Relaxed surfaces of TlCl3 (R-3c)

Miller indices refer to the conventional cell with roughly a = 6.3 Å, c = 18.1 Å. A slab's termination, or an adsorbate's site, needn't be the most stable one. Unless it was free, the lattice is the bulk crystal's, which may come from another functional.

A (01-12) slab (18 Cl and 6 Tl atoms), relaxed in r2SCAN+rVV10:
24
Lattice="6.3502 0 0 0 6.9343 0 0 0 28.4037" pbc="T T F"
Cl 3.884 3.906 7.207
Cl 1.655 6.263 8.456
Cl 0.711 2.763 8.694
Tl 3.029 4.051 9.425
Tl 6.244 0.602 9.717
Cl 3.988 1.63 10.248
Cl 5.184 5.302 10.409
Cl 2.018 4.305 11.739
Cl 1.18 0.836 11.97
Cl 5.3 3.368 13.325
Cl 4.164 6.808 13.395
Tl 0 1.119 14.202
Tl 3.175 4.586 14.202
Cl 2.186 2.364 15.009
Cl 1.05 5.804 15.079
Cl 5.17 1.402 16.433
Cl 4.332 4.867 16.664
Cl 1.166 3.871 17.995
Cl 2.362 0.608 18.156
Tl 0.106 1.636 18.687
Tl 3.321 5.122 18.979
Cl 5.639 6.409 19.709
Cl 4.695 2.91 19.948
Cl 2.467 5.267 21.197

A (01-12) slab (30 Cl and 10 Tl atoms), relaxed in r2SCAN+rVV10 with the first 14 atoms held:
40
Lattice="6.3502 0 0 0 6.9343 0 0 0 37.7396" pbc="T T F"
Cl 2.156 0.465 15.701
Cl 1.02 3.932 15.701
Tl 0 1.679 16.536
Tl 3.175 5.146 16.536
Cl 4.195 2.892 17.371
Cl 5.331 6.359 17.371
Cl 1.136 1.958 18.87
Cl 2.039 5.425 18.87
Cl 4.195 1.025 20.369
Cl 5.331 4.492 20.369
Tl 0 2.238 21.204
Tl 3.175 5.705 21.204
Cl 2.156 3.451 22.039
Cl 1.02 6.919 22.039
Cl 3.628 1.221 7.634
Cl 5.839 4.434 7.712
Tl 4.725 6.304 8.592
Cl 2.558 4.486 9.444
Cl 0.687 0.688 9.459
Cl 5.418 3.44 11.145
Cl 4.128 6.932 11.14
Tl 0.114 1.191 11.856
Tl 3.064 4.523 11.867
Cl 2.24 2.283 12.806
Cl 0.999 5.831 12.758
Cl 5.264 1.396 14.185
Cl 4.26 4.885 14.164
Cl 5.264 2.521 23.554
Cl 4.26 5.966 23.575
Cl 2.24 1.634 24.933
Cl 0.999 5.02 24.981
Tl 0.114 2.725 25.884
Tl 3.064 6.328 25.872
Cl 5.418 0.477 26.595
Cl 4.128 3.919 26.599
Cl 0.687 3.229 28.28
Cl 2.558 6.365 28.296
Tl 4.725 4.547 29.148
Cl 5.839 6.417 30.028
Cl 3.628 2.696 30.105
